Relaxed structures: amorphous SiO2/HfO2 with an oxide layer of 50% B and 50% W

Each slab has the added oxide between SiO2 below and HfO2 above. Learned potentials melted, quenched and relaxed it. DFT then relaxed only its middle, for up to 12 steps.

A slab (B4Hf24O114Si24W4), relaxed in r2SCAN:
170
Lattice="10.5 0 0 0 10.5 0 0 0 30" pbc="T T F"
O 3.506 0.895 5.304
O 6.03 0.002 5.431
O 8.492 1.073 5.532
O 0.724 1.404 5.454
O 3.828 8.836 5.743
Si 4.524 10.298 5.967
Si 2.151 1.126 6.187
Si 9.848 1.529 6.311
O 1.508 7.546 6.304
Si 7.138 0.727 6.377
O 4.62 3.964 6.416
O 7.426 4.479 6.36
O 1.972 4.996 6.513
O 9.909 5.659 6.595
O 9.697 3.078 6.718
Si 2.565 8.672 6.787
O 6.497 2.115 6.947
O 1.912 10.171 6.909
Si 6.124 3.7 7.019
Si 0.924 6.165 6.979
O 2.488 2.455 7.083
Si 3.104 3.962 7.083
Si 8.919 4.444 7.066
O 4.598 0.019 7.605
O 9.974 0.565 7.625
O 7.571 10.186 7.561
O 3.237 8.404 8.262
Si 8.942 10.105 8.443
O 3.309 4.565 8.549
O 0.801 6.593 8.548
O 6.092 4.233 8.562
O 8.658 4.427 8.685
O 9.435 8.549 8.677
Si 4.135 9.627 8.89
Si 10.415 7.547 9.514
O 5.414 8.883 9.472
Si 7.35 4.026 9.583
O 3.329 0.062 9.915
O 8.797 0.272 9.898
O 7.276 2.443 10.012
Si 3.502 4.637 10.168
O 0.907 8.461 10.416
O 9.546 6.583 10.469
O 4.111 6.058 10.713
Si 7.687 1.044 10.758
O 4.519 3.486 10.763
O 7.379 5.082 10.822
O 7.31 7.81 10.807
O 2.063 4.416 10.946
Si 6.108 8.86 10.913
O 6.573 10.406 11.145
Si 8.132 6.479 11.246
O 1.87 1.856 11.329
Si 2.93 0.628 11.375
Si 1.416 8.579 11.946
Si 4.005 6.975 12.05
O 4.99 8.272 11.956
O 4.287 1.18 12.082
Si 1.887 3.288 12.113
O 8.286 1.544 12.16
Si 4.604 2.773 12.242
O 2.224 9.952 12.209
O 2.462 7.39 12.267
O 8.356 6.61 12.832
O 6.078 2.974 12.891
O 0.163 8.53 12.947
O 3.268 3.342 13.023
O 0.559 3.448 13.023
Si 7.433 2.187 13.377
O 4.377 6.116 13.414
Hf 9.184 7.94 14.031
O 8.582 3.089 14.093
O 7.726 9.269 14.157
O 6.909 1.016 14.327
Si 10.194 2.991 14.33
O 0.142 1.418 14.667
B 4.091 6.461 14.689
O 3.882 7.841 14.937
B 7.234 10.303 14.873
O 9.9 6.486 15.2
O 0.064 3.85 15.614
O 4.002 5.592 15.739
O 9.965 9.264 15.686
O 2.208 9.987 15.934
W 0.523 0.141 15.958
O 4.676 10.448 16.144
O 7.01 10.229 16.225
O 8.319 4.738 16.494
W 3.8 8.836 16.472
O 6.285 3.467 16.725
W 10.029 5.422 16.652
O 1.432 5.631 16.66
B 5.894 0.317 16.769
B 7.618 3.54 16.758
O 2.689 3.272 16.913
W 3.046 4.893 17.228
O 5.285 8.149 17.238
O 8.402 2.517 17.276
O 2.634 7.871 17.448
O 0.21 0.757 17.527
O 9.57 6.847 17.751
O 5.829 0.997 17.901
O 10.359 4.392 18.544
O 4.433 4.551 18.53
Hf 5.86 2.872 18.682
O 2.291 5.615 18.911
O 7.5 4.247 19
O 7.612 9.453 18.978
O 3.871 9.568 18.971
Hf 9.07 2.863 19.107
Hf 5.736 8.474 19.236
O 0.533 8.818 19.24
Hf 9.101 8.008 19.315
Hf 2.447 7.932 19.536
O 7.142 7.079 19.694
O 7.257 2.005 19.942
O 4.379 7.127 19.924
O 4.536 2.131 19.99
O 9.548 1.152 20.106
O 1.968 1.187 20.168
Hf 0.641 5.181 20.428
Hf 3.762 0.464 20.498
Hf 3.807 5.218 20.497
O 9.502 6.489 20.516
Hf 0.567 10.428 20.548
Hf 7.67 0.203 20.561
Hf 7.62 5.356 20.585
O 5.772 9.712 20.903
O 9.304 3.994 20.982
O 5.722 4.53 20.99
O 1.996 6.636 20.978
O 2.22 4.021 21.051
O 2.324 9.308 21.082
O 9.188 9.299 21.062
O 3.987 0.049 22.681
O 0.492 0.051 22.677
O 7.491 0.05 22.683
O 0.494 5.3 22.673
O 3.979 5.301 22.673
O 7.483 5.3 22.669
O 0.493 2.774 22.876
O 3.99 2.773 22.874
O 7.495 2.775 22.871
O 0.487 8.025 22.869
O 3.986 8.024 22.875
O 7.488 8.024 22.866
Hf 2.241 3.891 23.162
Hf 5.74 3.89 23.155
Hf 9.244 3.888 23.158
Hf 2.236 9.142 23.162
Hf 5.738 9.141 23.165
Hf 9.239 9.142 23.161
Hf 0.493 1.302 24.265
Hf 3.992 1.304 24.265
Hf 7.493 1.307 24.265
Hf 0.487 6.555 24.258
Hf 3.984 6.552 24.259
Hf 7.486 6.554 24.254
O 2.239 0.01 24.637
O 5.741 0.011 24.638
O 9.246 0.011 24.635
O 2.237 5.262 24.635
O 5.734 5.261 24.624
O 9.237 5.263 24.625
O 2.243 2.453 24.692
O 5.744 2.454 24.684
O 9.242 2.454 24.692
O 2.233 7.704 24.688
O 5.739 7.701 24.687
O 9.234 7.703 24.685

A slab (B4Hf24O114Si24W4), relaxed in r2SCAN:
170
Lattice="10.5 0 0 0 10.5 0 0 0 30" pbc="T T F"
O 4.682 3.587 5.412
O 3.889 1.062 5.496
O 7.399 4.626 5.524
O 5.248 6.187 5.489
O 4.439 8.883 5.586
O 2.062 2.992 5.849
O 0.279 1.008 5.928
Si 5.783 4.693 5.907
Si 3.622 2.554 6.135
O 9.86 3.636 6.1
O 8.658 9.953 6.185
O 9.553 6.292 6.258
Si 5.192 7.603 6.284
Si 4.602 10.347 6.293
Si 0.587 2.57 6.421
Si 8.778 4.847 6.424
O 6.201 0.14 6.461
O 6.732 8.081 6.561
O 0.325 8.695 6.695
Si 10.162 10.208 6.726
Si 7.301 9.563 6.963
Si 10.303 7.266 7.349
O 5.727 4.439 7.5
O 4.367 7.405 7.654
O 3.867 2.398 7.755
O 4.069 10.345 7.838
O 0.714 2.523 8.036
O 8.222 4.952 7.971
O 1.017 6.368 7.965
O 10.142 0.188 8.28
O 9.318 7.638 8.594
O 7.586 9.566 8.566
Si 6.739 4.906 8.657
Si 4.22 1.172 8.78
Si 10.347 1.604 9.047
Si 4.479 6.776 9.128
O 5.916 6.102 9.32
O 9.027 2.395 9.405
O 3.084 6.131 9.534
Si 1.539 6.659 9.467
O 1.219 8.279 9.549
Si 8.455 8.616 9.554
O 5.544 1.559 9.666
O 3.161 0.859 10.005
O 7.04 3.998 9.958
O 4.657 8.107 10.127
O 0.628 0.832 10.249
Si 0.583 9.621 10.335
O 0.855 5.59 10.469
O 9.508 9.394 10.497
Si 8.25 3.154 10.608
O 7.561 7.867 10.676
Si 6.101 1.238 11.2
O 6.283 10.128 11.205
Si 2.73 0.213 11.45
O 9.339 4.053 11.407
Si 5.15 8.947 11.419
O 7.527 1.982 11.454
O 1.607 9.524 11.549
Si 10.332 5.322 11.689
O 9.552 6.71 11.726
O 3.962 9.854 12.024
Si 8.22 7.482 12.134
O 5.171 1.785 12.441
O 2.153 1.213 12.58
O 5.592 7.995 12.623
O 7.272 6.412 12.897
O 0.591 5.172 13.101
B 5.954 6.753 13.094
O 8.666 8.723 13.085
B 4.748 1.848 13.742
O 5.097 5.981 13.753
O 0.358 10.101 13.917
Si 9.826 8.871 14.223
O 3.835 1.049 14.331
W 1.952 0.573 14.404
Si 0.88 6.064 14.449
O 2.392 6.599 14.51
O 10.438 7.396 14.45
O 5.26 2.812 14.642
O 1.246 2.022 15.265
Hf 4.094 6.359 15.426
O 2.421 9.846 15.499
O 5.534 8.055 15.608
O 9.002 9.335 15.562
O 0.639 4.983 15.668
O 3.337 4.444 15.911
O 5.681 5.019 16.318
W 5.025 3.387 16.404
B 8.86 10.367 16.446
Hf 1.676 3.532 16.47
O 3.467 2.154 16.835
O 7.456 10.461 16.806
W 6.534 8.752 16.892
O 9.816 0.632 16.989
O 6.356 2.424 17.165
O 10.325 7.186 17.241
O 3.557 6.986 17.277
O 7.573 7.545 17.488
O 5.461 9.061 18.273
O 1.328 2.777 18.4
O 4.444 3.723 18.42
O 8.733 2.564 18.736
O 9.068 5.16 18.675
O 1.474 5.326 18.699
Hf 7.024 1.476 18.82
Hf 3.243 1.702 18.782
W 10.337 6.486 18.772
O 1.71 0.269 18.869
Hf 10.277 1.198 18.915
O 8.514 0.044 19.053
O 5.047 0.864 19.065
Hf 3.14 6.682 19.084
O 5.23 6.185 19.498
O 1.327 7.688 19.481
O 9.332 7.646 19.805
O 6.716 3.028 20.17
B 6.314 6.643 20.194
O 3.569 8.302 20.207
Hf 1.479 3.977 20.349
Hf 8.702 3.957 20.257
Hf 4.975 4.172 20.257
Hf 5.067 9.642 20.278
O 3.239 2.867 20.449
O 6.619 7.967 20.423
Hf 1.77 9.427 20.373
O 10.381 2.699 20.548
Hf 8.422 9.207 20.472
O 10.358 10.309 20.728
O 6.822 0.104 20.844
O 3.202 5.359 20.794
O 6.98 5.567 20.812
O 3.357 0.179 20.875
O 10.38 5.291 20.853
O 1.588 4.189 22.485
O 5.087 4.189 22.484
O 8.582 4.19 22.487
O 1.597 9.439 22.481
O 5.099 9.438 22.486
O 8.593 9.441 22.482
O 1.59 1.468 22.675
O 5.091 1.467 22.682
O 8.59 1.471 22.678
O 1.591 6.717 22.679
O 5.094 6.718 22.681
O 8.592 6.718 22.68
Hf 3.341 0.354 22.965
Hf 6.841 0.354 22.968
Hf 10.34 0.356 22.961
Hf 3.341 5.605 22.966
Hf 6.841 5.603 22.969
Hf 10.34 5.604 22.968
Hf 1.588 2.94 24.068
Hf 5.088 2.942 24.07
Hf 8.588 2.941 24.072
Hf 1.594 8.192 24.067
Hf 5.096 8.191 24.071
Hf 8.594 8.191 24.069
O 3.337 4.239 24.442
O 6.831 4.236 24.445
O 10.333 4.236 24.441
O 3.346 9.49 24.442
O 6.847 9.487 24.444
O 10.344 9.487 24.434
O 3.335 1.796 24.491
O 6.839 1.794 24.496
O 10.34 1.793 24.492
O 3.343 7.048 24.491
O 6.845 7.044 24.496
O 10.345 7.045 24.495

A slab (B4Hf24O114Si24W4), relaxed in r2SCAN:
170
Lattice="10.5 0 0 0 10.5 0 0 0 30" pbc="T T F"
O 6.951 3.549 5.403
O 6.337 0.711 5.473
O 8.089 6.135 5.729
O 4.456 2.57 5.774
O 9.718 8.455 5.786
Si 6.037 2.273 5.915
O 1.895 8.942 5.937
O 7.079 8.586 5.955
O 0.237 0.528 6.08
Si 8.378 7.651 6.321
O 2.039 2.406 6.41
Si 7.242 4.876 6.375
Si 0.393 9.435 6.379
O 4.548 9.423 6.444
Si 6.135 9.835 6.394
O 3.613 6.975 6.465
O 5.799 5.492 6.769
Si 3.227 8.515 6.792
O 9.952 2.892 6.901
Si 0.662 1.818 6.986
Si 3.451 2.865 7.029
O 3.433 4.455 7.311
Si 4.321 5.8 7.335
O 6.229 2.314 7.512
O 8.01 4.345 7.72
O 8.595 7.397 7.908
O 6.647 10.227 7.892
O 0.296 9.447 7.992
Si 8.977 3.139 8.184
O 3.767 2.085 8.447
O 2.76 8.645 8.366
Si 6.831 1.205 8.513
O 0.946 1.65 8.597
O 8.358 1.677 8.615
O 4.397 6.359 8.831
Si 1.286 8.733 9.054
O 0.512 7.299 9.23
Si 9.354 7.481 9.303
O 9.816 3.487 9.519
Si 4.403 1.402 9.798
O 4.147 10.293 9.826
O 6.032 1.467 9.865
Si 0.502 2.458 9.955
O 6.217 8.415 10.044
O 9.087 8.955 9.974
O 8.369 6.481 10.128
Si 4.332 6.312 10.461
O 1.408 9.546 10.466
O 1.596 3.445 10.589
Si 4.851 9.096 10.687
Si 7.03 7.159 10.786
O 5.884 6.028 10.928
O 3.874 7.815 10.908
O 0.128 1.294 11.027
O 3.323 5.255 11.133
O 4.034 2.12 11.184
Si 8.639 9.25 11.501
O 7.74 0.095 11.622
Si 0.705 10.411 11.652
Si 2.152 4.347 11.816
O 7.766 7.991 12.018
O 5.24 9.741 12.113
O 10.008 9.511 12.315
O 1.018 5.215 12.585
Si 4.166 2.592 12.745
O 1.598 0.307 12.949
W 6.538 0.32 13.035
O 2.722 3.314 12.95
O 8.626 5.566 12.953
O 5.274 3.627 13.239
O 7.212 1.895 13.545
O 6.017 6.726 13.475
O 4.636 1.22 13.603
Si 7.412 6.065 13.92
Hf 10.3 5.799 13.975
O 2.783 7.412 14.037
O 7.118 9.75 14.21
Si 1.304 0.551 14.533
O 0.074 1.625 14.818
O 8.361 7.131 14.809
Hf 4.694 7.257 14.855
Hf 6.249 3.176 14.95
O 7.178 4.867 14.974
O 4.435 9.39 15.079
O 2.615 1.297 15.152
O 0.672 7.171 15.218
B 2.082 7.391 15.18
O 10.272 4.363 15.375
O 4.234 5.45 15.358
O 0.937 9.751 15.353
W 4.257 0.519 15.66
O 5.875 1.185 15.846
B 7.687 7.408 16.027
O 8.143 2.655 16.051
W 9.868 2.749 16.096
O 6.356 7.461 16.102
O 4.849 3.466 16.381
O 2.78 7.513 16.37
B 4.347 4.731 16.5
Hf 10.316 8.75 16.675
O 8.578 7.528 17.076
O 9.142 10.247 17.06
O 3.79 0.252 17.378
O 4.01 5.341 17.698
O 10.411 2.63 17.761
O 0.949 8.631 18.244
Hf 2.719 6.947 18.343
O 1.171 5.75 18.369
O 6.369 5.613 18.487
B 3.386 0.784 18.63
O 2.258 1.485 18.637
O 7.045 1.703 18.616
O 6.575 9.026 18.554
Hf 8.019 10.492 18.728
Hf 7.679 7.151 19.024
O 4.436 3.258 19.169
O 3.702 8.426 19.231
W 5.102 4.89 19.543
O 4.285 0.564 19.643
O 8.973 5.802 19.609
O 8.925 8.667 19.633
O 9.716 0.584 19.691
Hf 0.742 1.841 19.872
O 3.75 5.917 20.039
Hf 5.791 1.952 20.075
Hf 0.304 5.522 20.095
Hf 5.294 9.056 20.117
Hf 0.28 9.12 20.15
O 1.075 3.702 20.55
O 6.377 3.875 20.601
O 1.182 7.307 20.59
O 6.43 7.368 20.591
O 1.495 0.164 20.686
O 6.673 0.158 20.652
O 0.098 2.002 22.272
O 5.347 2.003 22.279
O 0.098 5.503 22.274
O 5.347 5.502 22.28
O 0.099 9.002 22.274
O 5.348 9.001 22.279
O 2.625 1.997 22.474
O 7.873 1.998 22.475
O 2.625 5.498 22.473
O 7.874 5.498 22.474
O 2.627 8.998 22.471
O 7.876 8.997 22.475
Hf 1.513 0.247 22.758
Hf 6.763 0.246 22.764
Hf 1.513 3.747 22.757
Hf 6.762 3.748 22.763
Hf 1.513 7.247 22.757
Hf 6.762 7.247 22.763
Hf 4.098 1.996 23.864
Hf 9.351 1.997 23.858
Hf 4.097 5.497 23.863
Hf 9.35 5.497 23.859
Hf 4.098 8.996 23.862
Hf 9.351 8.995 23.861
O 5.394 0.249 24.235
O 0.145 0.251 24.231
O 0.145 3.749 24.229
O 5.394 3.749 24.237
O 0.146 7.25 24.231
O 5.394 7.25 24.237
O 2.953 0.247 24.286
O 8.205 0.247 24.286
O 2.953 3.748 24.285
O 8.205 3.748 24.285
O 2.952 7.247 24.284
O 8.205 7.246 24.288

A slab (B4Hf24O114Si24W4), relaxed in r2SCAN:
170
Lattice="10.5 0 0 0 10.5 0 0 0 30" pbc="T T F"
O 7.549 8.555 5.336
O 9.002 6.321 5.517
O 10.416 8.448 5.472
O 5.518 10.246 5.68
O 6.22 2.295 5.867
Si 8.935 7.883 5.877
O 3.552 1.296 5.977
O 8.865 1.651 6.06
O 2.024 6.709 6.129
O 2.268 9.375 6.089
O 0.997 1.225 6.205
O 8.237 4.099 6.327
O 0.493 4.634 6.275
Si 5.123 1.172 6.357
Si 1.264 8.144 6.376
Si 6.49 9.203 6.414
Si 9.44 5.14 6.545
Si 2.34 0.419 6.611
Si 7.66 2.62 6.579
Si 10.136 1.412 7.03
Si 1.809 5.321 6.996
O 3.163 4.462 7.298
O 5.609 8.139 7.27
O 8.773 8.165 7.485
O 7.305 10.165 7.463
O 9.89 0.076 7.909
O 0.75 8.021 7.925
O 5.156 1.197 7.995
O 9.471 5.821 8.023
O 10.246 2.674 8.059
O 2.434 0.303 8.221
O 7.465 2.416 8.183
Si 8.641 9.618 8.187
O 1.423 5.681 8.549
O 5.323 3.706 8.695
Si 4.047 4.688 8.69
O 4.529 6.225 8.701
Si 0.167 6.698 8.721
Si 5.025 7.752 8.746
Si 6.013 2.256 8.892
O 3.753 8.69 9.162
Si 10.317 2.828 9.648
Si 2.849 9.99 9.552
O 6.266 7.815 9.798
O 8.402 9.45 9.758
O 1.353 2.546 10.112
O 3.307 4.319 10.081
O 10.306 7.136 10.199
O 9.334 1.751 10.341
O 9.909 4.271 10.292
O 6.157 1.777 10.421
O 1.486 9.692 10.408
O 3.754 0.415 10.542
Si 7.318 8.664 10.682
Si 2.332 3.475 11.031
O 6.421 9.762 11.438
Si 6.382 0.838 11.726
Si 9.809 7.353 11.723
O 8.247 7.819 11.7
O 1.422 4.467 11.924
Si 10.3 4.457 11.888
Si 9.295 1.642 11.96
O 3.095 2.474 12.043
Si 1.013 9.879 11.968
Si 3.52 0.922 12.069
O 10.389 0.503 12.316
O 7.787 1.254 12.394
O 9.815 5.893 12.45
O 0.326 8.45 12.389
O 9.662 3.115 12.589
O 5.058 0.985 12.742
O 2.401 10.412 12.713
O 5.233 3.298 14.44
O 1.213 3.433 14.594
O 4.679 5.65 14.662
O 7.381 1.818 14.947
B 4.528 4.317 14.93
O 3.502 1.437 15.205
W 5.219 1.469 15.22
O 7.067 8.166 15.184
O 5.651 10.182 15.164
O 2.523 7.131 15.35
B 8.223 2.569 15.476
O 9.754 8.756 15.811
B 6.112 9.014 15.87
O 3.608 4.188 16.025
B 2.064 8.086 16.037
O 9.068 3.311 16.052
W 1.789 3.615 16.175
O 4.874 8.182 16.216
W 4.34 6.488 16.372
W 8.392 8.028 16.529
O 8.707 6.243 16.615
O 1.802 9.03 16.823
O 5.55 1.886 16.899
O 0.839 4.981 16.906
O 1.287 2.169 17.059
O 5.82 5.748 17.063
O 6.837 9.306 17.097
Hf 9.192 4.554 17.729
O 3.273 6.42 17.82
O 7.565 3.593 18.356
O 8.603 8.363 18.382
O 0.014 0.288 18.747
O 0.555 7.299 18.754
Hf 1.342 9.271 18.828
O 5.267 0.198 18.879
O 2.529 0.427 18.9
Hf 6.261 2.025 18.87
O 2.512 3.735 18.877
O 5.159 3.792 18.908
O 0.004 3.882 19.003
Hf 6.455 5.377 19.024
O 5.82 7.376 19.089
Hf 1.293 2.067 19.237
Hf 1.423 5.48 19.173
Hf 6.768 9.251 19.231
O 8.404 5.85 19.293
O 7.74 0.744 19.402
O 2.957 8.766 20.039
Hf 9.523 7.342 20.256
Hf 9.391 0.202 20.426
Hf 3.934 0.257 20.375
Hf 3.89 3.757 20.445
O 3.001 5.697 20.447
Hf 4.275 7.317 20.445
O 2.827 2.041 20.714
O 8.155 8.944 20.696
O 0.246 9.072 20.711
O 0.097 1.807 20.84
O 5.392 2.031 20.75
O 5.53 5.494 20.833
O 0.297 5.828 20.824
O 5.375 9.117 20.89
O 4.264 0.296 22.504
O 9.514 0.295 22.496
O 4.259 3.799 22.506
O 9.511 3.803 22.497
O 4.26 7.296 22.506
O 9.511 7.295 22.496
O 1.541 0.292 22.695
O 6.788 0.294 22.697
O 1.538 3.791 22.698
O 6.785 3.795 22.701
O 1.539 7.291 22.7
O 6.787 7.294 22.702
Hf 0.429 2.04 22.98
Hf 5.676 2.043 22.99
Hf 0.425 5.542 22.983
Hf 5.673 5.545 22.991
Hf 0.428 9.04 22.981
Hf 5.677 9.045 22.989
Hf 3.011 0.29 24.088
Hf 8.265 0.293 24.082
Hf 3.009 3.79 24.09
Hf 8.263 3.794 24.084
Hf 3.01 7.29 24.09
Hf 8.264 7.292 24.085
O 1.864 2.039 24.512
O 4.306 2.044 24.462
O 7.119 2.043 24.511
O 9.558 2.046 24.45
O 1.863 5.539 24.513
O 4.304 5.545 24.465
O 7.117 5.544 24.515
O 9.557 5.546 24.457
O 1.864 9.042 24.512
O 4.306 9.043 24.461
O 7.118 9.045 24.512
O 9.559 9.043 24.452

A slab (B4Hf24O114Si24W4), relaxed in r2SCAN:
170
Lattice="10.5 0 0 0 10.5 0 0 0 30" pbc="T T F"
O 5.884 4.93 5.37
O 6.747 2.186 5.457
O 7.482 9.965 5.523
O 4.007 6.961 5.655
O 6.456 7.503 5.668
O 4.28 2.982 5.819
O 2.395 1.121 5.939
O 2.08 8.963 5.863
Si 5.82 3.424 6.026
O 1.711 3.65 6.023
O 1.597 6.34 5.992
Si 5.43 6.338 6.098
Si 7.099 0.85 6.323
Si 2.645 7.499 6.344
Si 7.484 8.54 6.335
O 9.919 5.189 6.442
O 8.898 7.745 6.381
Si 2.865 2.581 6.46
Si 1.023 4.974 6.634
Si 1.762 10.338 6.693
O 0.201 0.15 7.023
O 5.765 0.5 7.223
O 8.332 1.097 7.343
Si 9.241 6.435 7.271
O 6.34 3.605 7.567
O 5.428 6.012 7.713
O 2.886 7.628 7.949
O 7.07 8.876 7.883
O 7.943 5.783 7.963
O 3.097 2.569 8.059
O 2.472 10.2 8.137
Si 9.657 0.679 8.153
O 1.308 4.886 8.236
Si 6.574 5.019 8.35
O 10.321 6.966 8.393
Si 6.027 9.979 8.473
O 10.076 2.051 8.948
Si 3.154 8.936 8.871
O 4.735 9.194 9.001
O 9.486 9.982 9.219
Si 0.393 5.725 9.315
O 6.692 0.313 9.662
Si 3.228 2.503 9.653
O 9.637 4.817 9.867
O 6.447 5.003 9.927
O 1.786 2.955 10.214
O 7.884 2.626 10.303
O 4.459 3.36 10.331
O 2.497 8.668 10.328
Si 0.417 2.156 10.389
O 1.192 6.393 10.528
O 3.674 1.19 10.613
Si 7.354 1.177 10.832
Si 9.894 10.092 10.79
O 0.62 0.65 10.924
Si 8.871 3.804 10.899
Si 1.411 7.857 11.214
O 10.496 8.687 11.281
O 8.554 0.261 11.487
Si 4.665 2.182 11.513
O 10.081 2.952 11.534
Si 6.628 5.431 11.454
O 6.894 7.022 11.55
O 6.119 1.543 11.84
O 7.956 4.623 11.962
O 5.34 5.128 12.348
B 7.652 7.637 12.495
O 1.921 7.552 12.722
O 4.171 2.86 12.915
O 8.852 7.192 12.875
O 2.725 5.071 13.023
O 7.112 8.795 13.044
Si 4.19 4.458 13.266
O 0.135 5.727 13.298
Si 1.664 6.183 13.585
B 9.435 6.255 13.694
O 4.369 9.408 13.706
W 5.856 8.941 14.383
O 4.644 4.789 14.805
O 8.79 5.94 14.835
O 5.703 7.326 15.108
O 1.865 6.325 15.176
O 6.49 10.296 15.408
O 0.185 0.862 15.751
O 10.404 4.462 15.909
B 9.259 5.365 16.034
O 0.259 8.617 15.998
W 4.502 5.885 16.337
O 8.548 2.435 16.393
O 5.184 1.934 16.578
O 2.352 2.162 16.564
O 3.755 7.504 16.647
O 8.095 4.731 16.747
Hf 0.357 2.634 16.79
Hf 7.107 1.01 16.883
Hf 1.185 5.828 17.019
W 0.129 10.012 16.968
O 4.187 9.995 17.006
B 7.953 3.445 17.113
O 3.18 4.982 17.102
O 9.611 6.378 17.088
O 8.6 10.155 17.154
W 3.719 1.199 17.287
O 5.866 5.624 17.397
O 1.868 10.162 17.702
O 7.212 3.055 18.194
O 0.91 4.13 18.217
O 10.473 1.505 18.332
Hf 3.16 8.514 18.282
Hf 7.911 6.194 18.386
O 1.438 7.315 18.408
O 6.682 7.83 18.545
O 6.533 0.275 18.603
O 10.219 9.366 18.785
O 3.921 1.457 19.038
Hf 8.097 9.351 19.075
O 3.93 6.898 19.259
O 9.005 4.866 19.415
O 8.918 7.478 19.651
O 4.187 9.321 19.819
Hf 0.063 0.598 20.213
Hf 7.551 3.626 20.195
Hf 0.264 3.912 20.162
Hf 5.475 7.465 20.191
Hf 0.337 7.603 20.151
Hf 5.349 0.423 20.262
O 8.726 0.084 20.381
O 6.67 5.688 20.378
O 9.189 2.627 20.505
O 1.279 2.249 20.725
O 1.002 5.756 20.711
O 1.211 9.318 20.742
O 6.548 9.257 20.745
O 6.36 2.151 20.751
O 0.013 0.51 22.375
O 5.264 0.507 22.377
O 0.009 3.997 22.385
O 5.26 3.997 22.379
O 0.011 7.496 22.375
O 5.262 7.497 22.372
O 2.537 0.5 22.566
O 7.787 0.503 22.573
O 2.533 3.996 22.579
O 7.785 4 22.582
O 2.533 7.494 22.563
O 7.784 7.502 22.57
Hf 1.417 2.247 22.865
Hf 6.669 2.251 22.867
Hf 1.417 5.744 22.864
Hf 6.669 5.75 22.862
Hf 1.421 9.248 22.852
Hf 6.672 9.252 22.86
Hf 4.003 0.497 23.956
Hf 9.256 0.501 23.96
Hf 4.005 3.995 23.962
Hf 9.253 3.999 23.968
Hf 4.002 7.494 23.952
Hf 9.253 7.5 23.957
O 0.045 2.247 24.339
O 5.293 2.249 24.336
O 5.293 5.748 24.328
O 0.043 5.752 24.336
O 5.293 9.248 24.324
O 0.045 9.252 24.319
O 2.854 2.243 24.391
O 8.105 2.25 24.396
O 2.855 5.75 24.388
O 8.103 5.755 24.39
O 2.854 9.245 24.377
O 8.106 9.251 24.388
